Relaxed crystal structures

NiCoSe2 (Cm), relaxed in r2SCAN:
{"group": "Cm", "cell": {"a": 6.71, "b": 3.689, "c": 6.245, "beta": 94.05}, "sites": [["Ni", "2a", 0, 0, 0], ["Co", "2a", 0.291, 0, 0.4556], ["Se", "2a", 0.3144, 0, 0.833], ["Se", "2a", 0.603, 0, 0.2977]]}

NiCoSe2 (P-4m2), relaxed in r2SCAN:
{"group": "P-4m2", "cell": {"a": 3.931, "c": 5.225}, "sites": [["Co", "1a", 0, 0, 0], ["Ni", "1c", 0.5, 0.5, 0.5], ["Se", "2g", 0, 0.5, 0.2592]]}

Ni2CoSe4 (Fd-3m), relaxed in r2SCAN:
{"group": "Fd-3m", "origin": 2, "cell": {"a": 10.048}, "sites": [["Co", "8a", 0.125, 0.125, 0.125], ["Ni", "16d", 0.5, 0.5, 0.5], ["Se", "32e", 0.2583, 0.2583, 0.2583]]}

NiCoSe2 (Pmma), relaxed in r2SCAN:
{"group": "Pmma", "cell": {"a": 5.403, "b": 3.647, "c": 6.469}, "sites": [["Co", "2a", 0, 0, 0], ["Ni", "2d", 0, 0.5, 0.5], ["Se", "2e", 0.25, 0, 0.334], ["Se", "2f", 0.25, 0.5, 0.8338]]}

Ni2FeSe4 (Fd-3m), relaxed in r2SCAN:
{"group": "Fd-3m", "origin": 2, "cell": {"a": 10.173}, "sites": [["Fe", "8a", 0.125, 0.125, 0.125], ["Ni", "16d", 0.5, 0.5, 0.5], ["Se", "32e", 0.2592, 0.2592, 0.2592]]}

Ni2VSe4 (C2/m), relaxed in r2SCAN:
{"group": "I2/m", "cell": {"a": 6.366, "b": 3.533, "c": 11.183, "beta": 91.11}, "sites": [["V", "2a", 0, 0, 0], ["Ni", "4i", 0.9757, 0, 0.2581], ["Se", "4i", 0.3345, 0, 0.3661], ["Se", "4i", 0.3291, 0, 0.876]]}

Ni2CoSe3 (P63/mmc), relaxed in r2SCAN:
{"group": "P6_3/mmc", "cell": {"a": 3.697, "c": 16.661}, "sites": [["Co", "2a", 0, 0, 0], ["Ni", "4e", 0, 0, 0.1669], ["Se", "4f", "1/3", "2/3", 0.0858], ["Se", "2d", "1/3", "2/3", 0.75]]}
